Relaxed point defects in CuPSe2 (P21/c)

Each is one defect in a periodic cell, named by the atoms that it adds and removes. Nearby atoms may have rearranged, and its site needn't be the most stable one. Unless it was free, the lattice is the bulk crystal's, which may come from another functional.

Cu in place of one Se atom (Cu13P12Se23, charge +3), relaxed in r2SCAN+rVV10:
48
Lattice="1.8084 7.285 -5.9242 8.0477 -7.285 0.0274 -6.2393 -7.285 -5.9515" pbc="T T T"
Cu 2.093 -4.585 -10.765
Cu -3.862 -1.285 -10.503
P 4.218 -4.674 -10.093
Se 0.487 -8.229 -9.107
Cu 4.376 -6.577 -8.964
Se 0.602 -0.948 -9.042
Se 0.573 -4.457 -8.921
Se -2.957 -2.766 -8.882
Se 4.939 -2.998 -8.836
P 1.273 -10.023 -7.824
Cu 1.268 -6.385 -7.718
P 1.307 -2.74 -7.721
Cu 1.158 0.95 -7.633
Cu 3.372 -9.911 -7.214
P -4.736 -6.346 -7.105
P 3.341 -6.44 -6.98
Cu 3.391 -2.742 -7.049
P 3.252 0.885 -6.973
Se -0.327 -9.916 -6.124
Se -0.356 -2.681 -6.103
Se 7.553 -2.694 -6.137
Se -0.541 0.81 -5.952
Se 7.577 0.819 -6.036
Se -0.294 -6.459 -5.931
Se 4.084 -8.147 -5.807
Se -3.802 -7.931 -5.771
Se -4.066 -4.511 -5.847
Se 4.122 -0.828 -5.838
Se 4.004 -4.659 -5.701
Se 4.042 2.666 -5.676
P 8.308 -0.916 -4.851
P 0.449 -8.2 -4.761
P 0.373 -0.869 -4.789
Cu 0.293 -4.543 -4.689
Cu 0.282 2.711 -4.72
Cu 2.459 -0.903 -4.091
P 2.384 2.778 -4.072
Cu 2.519 -8.223 -3.986
P 2.367 -4.495 -3.992
Se -1.297 -0.986 -3.174
Se -1.342 -4.431 -2.974
Se 6.625 -4.438 -2.993
Se 3.153 -2.788 -2.796
Se 3.105 -6.28 -2.689
Se 3.18 1.016 -2.746
Cu 7.477 -6.353 -1.825
P -0.557 -2.714 -1.773
Cu 1.506 -2.582 -0.979

Cu in place of one Se atom (Cu13P12Se23, charge -1), relaxed in r2SCAN+rVV10:
48
Lattice="1.8084 7.285 -5.9242 8.0477 -7.285 0.0274 -6.2393 -7.285 -5.9515" pbc="T T T"
Cu 2.176 -4.499 -10.758
Cu -3.815 -1.041 -10.394
P 4.291 -4.677 -10.163
Se 0.517 -8.215 -9.065
Se 0.462 -0.996 -9.036
Se 0.554 -4.506 -8.913
Se -3.009 -2.731 -8.921
Se 5.072 -3.015 -8.802
Cu 4.587 -6.258 -8.738
P 1.285 -10.002 -7.748
P 1.289 -2.779 -7.729
Cu 1.167 0.903 -7.659
Cu 1.311 -6.399 -7.598
Cu 3.372 -9.949 -7.141
P -4.713 -6.34 -7.113
Cu 3.382 -2.786 -7.123
P 3.418 -6.552 -6.951
P 3.26 0.857 -7.031
Se -0.396 -9.889 -6.131
Se -0.425 -2.677 -6.102
Se 7.57 -2.634 -6.093
Se -0.549 0.827 -5.954
Se 7.509 0.858 -5.976
Se -3.827 -8.033 -5.923
Se -0.446 -6.475 -5.93
Se -3.91 -4.566 -5.907
Se 4.131 -0.85 -5.888
Se 4.053 -4.699 -5.688
Se 4.016 2.667 -5.718
Se 4.121 -8.233 -5.644
P 0.332 -0.88 -4.804
P 8.354 -0.828 -4.809
P 0.372 -8.168 -4.727
Cu 0.283 -4.558 -4.708
Cu 0.257 2.76 -4.741
Cu 2.428 -0.913 -4.183
P 2.369 -4.528 -4.087
P 2.351 2.828 -4.107
Cu 2.411 -8.327 -3.99
Se -1.29 -0.963 -3.115
Se -1.398 -4.457 -2.976
Se 6.654 -4.419 -2.962
Se 3.182 -2.806 -2.89
Se 3.131 1.016 -2.841
Se 3.087 -6.325 -2.743
P -0.573 -2.759 -1.784
Cu 7.464 -6.326 -1.72
Cu 1.511 -2.677 -1.128

Cu in place of one Se atom (Cu13P12Se23, charge -3), loosely relaxed in r2SCAN+rVV10:
48
Lattice="1.8084 7.285 -5.9242 8.0477 -7.285 0.0274 -6.2393 -7.285 -5.9515" pbc="T T T"
Cu 2.225 -4.601 -10.685
Cu -3.81 -1.197 -10.67
P 4.324 -4.843 -10.041
Se 0.633 -8.223 -9.068
Se 0.455 -1.01 -9.099
Se 0.496 -4.529 -8.916
Cu 4.669 -6.61 -8.799
Se 5.049 -3.057 -8.796
Se -2.885 -1.608 -8.613
P 1.238 -2.794 -7.751
P 1.426 -9.987 -7.734
Cu 1.122 0.91 -7.652
Cu 1.399 -6.388 -7.597
P -4.715 -6.346 -7.175
Cu 3.33 -2.721 -7.155
Cu 3.503 -9.76 -7.099
P 3.217 0.934 -7.004
P 3.51 -6.387 -6.937
Se 7.375 -2.685 -6.197
Se -0.325 -9.998 -6.108
Se -3.732 -8.037 -6.078
Se -0.455 -2.758 -6.12
Se -0.419 -6.559 -5.973
Se -0.66 0.751 -6.007
Se 7.493 0.82 -5.972
Se -3.967 -4.53 -5.943
Se 4.058 -0.815 -5.872
Se 3.985 2.671 -5.65
Se 3.993 -4.56 -5.633
Se 4.143 -8.031 -5.496
P 8.367 -0.949 -4.938
Cu 0.285 2.708 -4.941
P 0.256 -0.911 -4.835
P 0.387 -8.238 -4.723
Cu 0.246 -4.629 -4.737
Cu 2.332 -0.976 -4.186
P 2.327 2.92 -4.145
Cu 2.394 -8.363 -3.956
P 2.307 -4.541 -4.047
Se -1.347 -0.988 -3.127
Se -1.462 -4.506 -3.042
Se 6.788 -4.404 -2.964
Se 3.013 0.994 -2.951
Se 3 -2.823 -2.797
Se 3.049 -6.34 -2.718
P -0.708 -2.829 -1.77
Cu 7.436 -6.364 -1.718
Cu 1.33 -2.678 -1.004

Cu in place of one Se atom (Cu13P12Se23, charge +2, atomic moments summing to 0.7 μB), relaxed in r2SCAN+rVV10:
48
Lattice="1.8084 7.285 -5.9242 8.0477 -7.285 0.0274 -6.2393 -7.285 -5.9515" pbc="T T T"
Cu 2.134 -4.576 -10.749
Cu -3.845 -1.247 -10.495
P 4.25 -4.661 -10.09
Se 0.495 -8.235 -9.096
Se 0.569 -0.952 -9.05
Cu 4.423 -6.539 -8.932
Se 0.536 -4.449 -8.938
Se -2.986 -2.757 -8.884
Se 5.042 -2.991 -8.831
P 1.269 -10.032 -7.805
Cu 1.26 -6.373 -7.723
P 1.316 -2.746 -7.737
Cu 1.154 0.935 -7.637
Cu 3.364 -9.935 -7.182
P -4.725 -6.34 -7.093
Cu 3.415 -2.726 -7.107
P 3.329 -6.455 -6.982
P 3.246 0.882 -6.976
Se -0.356 -9.919 -6.13
Se -0.366 -2.671 -6.114
Se 7.57 -2.685 -6.122
Se 7.541 0.824 -6.008
Se -0.327 -6.459 -5.948
Se -0.55 0.813 -5.949
Se 4.057 -8.155 -5.786
Se -3.786 -7.957 -5.802
Se -4.003 -4.531 -5.84
Se 4.124 -0.824 -5.842
Se 4.001 -4.658 -5.72
Se 4.043 2.667 -5.675
P 0.416 -8.194 -4.771
P 0.364 -0.871 -4.79
P 8.32 -0.896 -4.841
Cu 0.286 -4.541 -4.706
Cu 0.277 2.719 -4.725
Cu 2.449 -0.9 -4.107
P 2.373 2.784 -4.079
Cu 2.466 -8.27 -3.954
P 2.361 -4.5 -4.016
Se -1.292 -0.971 -3.152
Se 6.635 -4.45 -2.984
Se -1.333 -4.435 -2.97
Se 3.156 -2.793 -2.818
Se 3.17 1.018 -2.761
Se 3.09 -6.29 -2.704
Cu 7.471 -6.351 -1.76
P -0.547 -2.718 -1.772
Cu 1.519 -2.606 -0.998

Cu in place of one Se atom (Cu13P12Se23, charge -2, atomic moments summing to 0.7 μB), loosely relaxed in r2SCAN+rVV10:
48
Lattice="1.8084 7.285 -5.9242 8.0477 -7.285 0.0274 -6.2393 -7.285 -5.9515" pbc="T T T"
Cu 2.191 -4.589 -10.671
Cu -3.813 -1.248 -10.704
P 4.289 -4.845 -10.031
Se 0.631 -8.236 -9.084
Se 0.437 -0.997 -9.093
Cu 4.654 -6.697 -8.855
Se 0.473 -4.516 -8.9
Se 5.068 -3.089 -8.781
Se -2.948 -1.717 -8.612
P 1.241 -2.777 -7.752
P 1.39 -9.999 -7.722
Cu 1.434 -6.39 -7.661
Cu 1.126 0.908 -7.652
P -4.737 -6.337 -7.168
Cu 3.337 -2.715 -7.158
Cu 3.469 -9.812 -7.045
P 3.525 -6.445 -6.95
P 3.218 0.918 -6.997
Se 7.387 -2.686 -6.215
Se -0.349 -9.986 -6.105
Se -3.721 -8.012 -6.074
Se -0.429 -2.736 -6.105
Se -0.335 -6.545 -5.989
Se -0.639 0.763 -5.996
Se 7.492 0.826 -5.967
Se -3.988 -4.56 -5.892
Se 4.075 -0.816 -5.866
Se 4.031 -4.58 -5.663
Se 3.973 2.704 -5.686
Se 4.084 -8.055 -5.477
P 8.352 -0.955 -4.955
Cu 0.223 2.729 -4.893
P 0.283 -0.896 -4.819
P 0.378 -8.24 -4.713
Cu 0.274 -4.611 -4.724
Cu 2.369 -0.915 -4.17
P 2.3 2.967 -4.186
P 2.345 -4.536 -4.064
Cu 2.366 -8.377 -3.879
Se -1.336 -0.99 -3.134
Se -1.432 -4.507 -3.045
Se 6.741 -4.408 -2.95
Se 3.018 1.095 -2.923
Se 3.064 -2.801 -2.837
Se 3.057 -6.329 -2.698
P -0.685 -2.816 -1.788
Cu 7.421 -6.366 -1.725
Cu 1.375 -2.641 -1.07

Cu in place of one P atom (Cu13P11Se24, charge -2), relaxed in r2SCAN+rVV10:
48
Lattice="1.8084 7.285 -5.9242 8.0477 -7.285 0.0274 -6.2393 -7.285 -5.9515" pbc="T T T"
Cu 2.169 -4.542 -10.72
Cu -3.783 -1.008 -10.32
P 4.248 -4.602 -10.034
Se 0.609 -8.286 -9.081
Se 0.375 -0.969 -9.109
Se 4.801 -6.43 -8.887
Se 0.531 -4.486 -8.932
Se -3.023 -2.805 -8.925
Se 5.07 -2.982 -8.717
P 1.329 -10.11 -7.768
Cu 1.207 -6.425 -7.753
P 1.212 -2.703 -7.769
Cu 1.133 0.91 -7.708
Cu 3.271 -2.615 -7.163
Cu 3.395 -10.066 -7.139
P -4.743 -6.403 -7.072
P 3.236 0.919 -7.079
Cu 3.651 -6.324 -6.911
Se -0.329 -9.913 -6.117
Se -0.469 -2.678 -6.129
Se 7.488 -2.677 -6.134
Se -3.793 -8.099 -5.99
Se -0.564 0.806 -5.975
Se -0.262 -6.459 -5.913
Se 4.074 -0.756 -5.878
Se 7.544 0.809 -5.944
Se 3.934 -8.264 -5.762
Se -3.939 -4.632 -5.838
Se 3.963 -4.402 -5.691
Se 3.958 2.7 -5.749
P 8.411 -0.94 -4.858
P 0.301 -0.892 -4.81
P 0.421 -8.193 -4.678
Cu 0.304 -4.501 -4.663
Cu 0.214 2.736 -4.745
Cu 2.387 -0.923 -4.154
P 2.41 -4.413 -4.098
P 2.313 2.8 -4.109
Cu 2.455 -8.294 -3.946
Se -1.353 -0.971 -3.153
Se -1.449 -4.464 -3.032
Se 6.594 -4.483 -2.967
Se 3.107 -6.27 -2.755
Se 3.137 -2.754 -2.79
Se 3.089 0.997 -2.823
P -0.651 -2.776 -1.816
Cu 7.446 -6.371 -1.733
Cu 1.399 -2.676 -1.139

Cu in place of one P atom (Cu13P11Se24, charge -1, atomic moments summing to 0.8 μB), relaxed in r2SCAN+rVV10:
48
Lattice="1.8084 7.285 -5.9242 8.0477 -7.285 0.0274 -6.2393 -7.285 -5.9515" pbc="T T T"
Cu 2.166 -4.542 -10.74
Cu -3.77 -1.005 -10.306
P 4.241 -4.614 -10.056
Se 0.587 -8.293 -9.097
Se 0.424 -0.979 -9.096
Se 0.535 -4.476 -8.955
Se 4.839 -6.421 -8.862
Se -3.028 -2.81 -8.92
Se 5.106 -2.957 -8.793
P 1.315 -10.09 -7.767
Cu 1.114 -6.422 -7.774
P 1.254 -2.727 -7.765
Cu 1.115 0.915 -7.694
Cu 3.355 -2.649 -7.193
Cu 3.401 -10.04 -7.138
P -4.747 -6.418 -7.088
P 3.217 0.915 -7.06
Cu 3.542 -6.336 -6.947
Se -0.352 -9.91 -6.127
Se -0.426 -2.678 -6.129
Se 7.516 -2.672 -6.123
Se -3.796 -8.096 -5.976
Se -0.577 0.804 -5.967
Se -0.291 -6.443 -5.904
Se 4.068 -0.772 -5.88
Se 7.539 0.808 -5.948
Se -3.954 -4.639 -5.837
Se 3.946 -8.253 -5.747
Se 3.969 -4.457 -5.666
Se 3.968 2.694 -5.738
P 8.415 -0.928 -4.854
P 0.309 -0.884 -4.801
P 0.393 -8.19 -4.704
Cu 0.212 2.732 -4.745
Cu 0.296 -4.497 -4.649
P 2.396 -4.405 -4.077
Cu 2.394 -0.92 -4.147
P 2.312 2.788 -4.115
Cu 2.438 -8.27 -3.932
Se -1.342 -0.975 -3.147
Se -1.451 -4.462 -3.021
Se 6.607 -4.475 -2.96
Se 3.161 -2.748 -2.791
Se 3.092 1 -2.822
Se 3.094 -6.252 -2.735
P -0.634 -2.775 -1.815
Cu 7.442 -6.371 -1.733
Cu 1.424 -2.682 -1.135

P in place of one Se atom (Cu12P13Se23, charge -1), loosely relaxed in r2SCAN+rVV10:
48
Lattice="1.8084 7.285 -5.9242 8.0477 -7.285 0.0274 -6.2393 -7.285 -5.9515" pbc="T T T"
Cu 2.085 -4.568 -10.619
Cu -3.784 -0.786 -9.983
P 4.165 -4.627 -9.921
Se 0.501 -8.278 -9.074
Se 0.495 -0.976 -9.087
Se 0.351 -4.442 -8.933
Se -3.056 -2.814 -8.86
Se 5.012 -2.821 -8.858
P 4.924 -6.288 -8.689
P 1.244 -2.772 -7.762
P 1.252 -10.067 -7.738
Cu 1.198 -6.357 -7.726
Cu 1.18 0.916 -7.708
P 3.333 -6.386 -7.205
Cu 3.327 -10.036 -7.08
P -4.787 -6.411 -7.07
Cu 3.333 -2.72 -7.14
P 3.266 0.885 -7.07
Se -0.418 -9.958 -6.104
Se -0.422 -2.653 -6.115
Se 7.632 -2.656 -6.086
Se -0.493 -6.48 -5.988
Se -0.505 0.81 -5.973
Se -3.968 -8.116 -5.895
Se 4.117 -8.086 -5.927
Se 4.094 -0.808 -5.882
Se 7.552 0.806 -5.925
Se 4.023 -4.617 -5.757
Se -4.058 -4.655 -5.734
Se 4.026 2.662 -5.742
P 0.365 -8.163 -4.802
P 0.344 -0.877 -4.787
Cu 0.283 -4.56 -4.748
P 8.431 -0.869 -4.736
Cu 0.282 2.729 -4.744
Cu 2.457 -8.205 -4.201
P 2.376 -4.517 -4.129
Cu 2.429 -0.919 -4.136
P 2.364 2.778 -4.093
Se -1.323 -0.985 -3.151
Se -1.409 -4.46 -3.025
Se 6.64 -4.464 -2.987
Se 3.216 -2.836 -2.913
Se 3.113 -6.31 -2.794
Se 3.115 0.98 -2.772
P -0.565 -2.779 -1.828
Cu 7.415 -6.376 -1.742
Cu 1.522 -2.73 -1.203

P in place of one Cu atom (Cu11P13Se24, charge +2), loosely relaxed in r2SCAN+rVV10:
48
Lattice="1.8084 7.285 -5.9242 8.0477 -7.285 0.0274 -6.2393 -7.285 -5.9515" pbc="T T T"
Cu 1.954 -4.603 -10.701
P 4.043 -4.521 -10.148
Cu -3.769 -0.856 -10.086
Se 0.47 -8.315 -9.155
Se 4.865 -2.658 -8.975
Se 0.571 -0.983 -8.997
Se 0.318 -4.433 -8.948
Se -3.073 -2.761 -8.795
Se 4.861 -6.185 -8.666
P 1.162 -10.145 -7.876
Cu 1.077 -6.396 -7.815
P 1.266 -2.838 -7.696
Cu 1.398 0.961 -7.744
Cu 3.22 -10.043 -7.15
P -4.802 -6.419 -7.115
P 3.131 -6.226 -7.081
Cu 3.363 -2.711 -7.037
P 3.471 0.949 -7.033
Se -0.609 -10.108 -6.309
Se 7.691 -2.696 -6.14
Se -0.415 0.699 -6.094
Se -0.297 -2.811 -6
Se 7.561 0.742 -5.981
Se -3.922 -8.064 -5.897
Se -0.399 -6.545 -5.919
Se 3.788 -8.114 -5.832
Se -4.082 -4.616 -5.759
Se 4.176 -0.799 -5.844
Se 4.091 -4.621 -5.721
Se 4.082 2.707 -5.629
P 0.106 -8.442 -4.929
P 0.42 -0.92 -4.788
P 8.428 -0.928 -4.788
Cu 0.322 2.654 -4.845
Cu 0.448 -4.727 -4.548
P 2.181 -8.059 -4.127
Cu 2.493 -0.818 -4.143
P 2.365 2.805 -4.067
P 2.535 -4.496 -3.92
Se -1.276 -1.021 -3.197
Se 6.636 -4.546 -3.134
Se -1.405 -4.474 -3.009
Se 3.277 -2.679 -2.897
Se 3.147 1.051 -2.731
Se 3.556 -5.969 -2.426
P -0.494 -2.793 -1.852
Cu 7.409 -6.405 -1.813
Cu 1.588 -2.727 -1.167

P in place of one Cu atom (Cu11P13Se24, charge +1, atomic moments summing to 0.6 μB), loosely relaxed in r2SCAN+rVV10:
48
Lattice="1.8084 7.285 -5.9242 8.0477 -7.285 0.0274 -6.2393 -7.285 -5.9515" pbc="T T T"
Cu 1.961 -4.595 -10.688
P 4.068 -4.513 -10.183
Cu -3.765 -0.845 -10.103
Se 0.494 -8.282 -9.07
Se 4.783 -2.615 -9.048
Se 0.331 -1.025 -8.962
Se 0.381 -4.522 -8.873
Se -3.042 -2.789 -8.873
Se 4.929 -6.142 -8.733
P 1.218 -10.078 -7.764
Cu 1.332 0.889 -7.785
Cu 1.211 -6.432 -7.651
P 1.183 -2.805 -7.687
Cu 3.32 -9.977 -7.153
P -4.785 -6.413 -7.113
P 3.319 -6.36 -7.067
Cu 3.292 -2.693 -7.091
P 3.425 0.896 -7.111
Se -0.59 -10.077 -6.244
Se 7.665 -2.679 -6.087
Se 4.341 -8.084 -6.024
Se -0.358 -2.807 -5.96
Se -0.405 0.755 -6.035
Se -3.919 -8.081 -5.917
Se -0.441 -6.541 -5.89
Se 4.138 -0.817 -5.877
Se 7.51 0.744 -5.937
Se -4.039 -4.607 -5.785
Se 4.06 -4.585 -5.758
Se 4.021 2.671 -5.719
P 0.058 -8.404 -4.811
P 0.373 -0.908 -4.761
Cu 0.291 2.692 -4.781
P 8.417 -0.904 -4.746
Cu 0.375 -4.714 -4.522
P 2.188 -8.173 -4.432
Cu 2.459 -0.837 -4.168
P 2.363 2.782 -4.103
P 2.489 -4.514 -3.959
Se -1.299 -0.996 -3.135
Se -1.456 -4.466 -2.962
Se 6.676 -4.494 -3.02
Se 3.261 -2.697 -2.944
Se 3.143 1.028 -2.763
Se 3.502 -5.99 -2.472
P -0.529 -2.787 -1.818
Cu 7.404 -6.388 -1.728
Cu 1.575 -2.724 -1.214
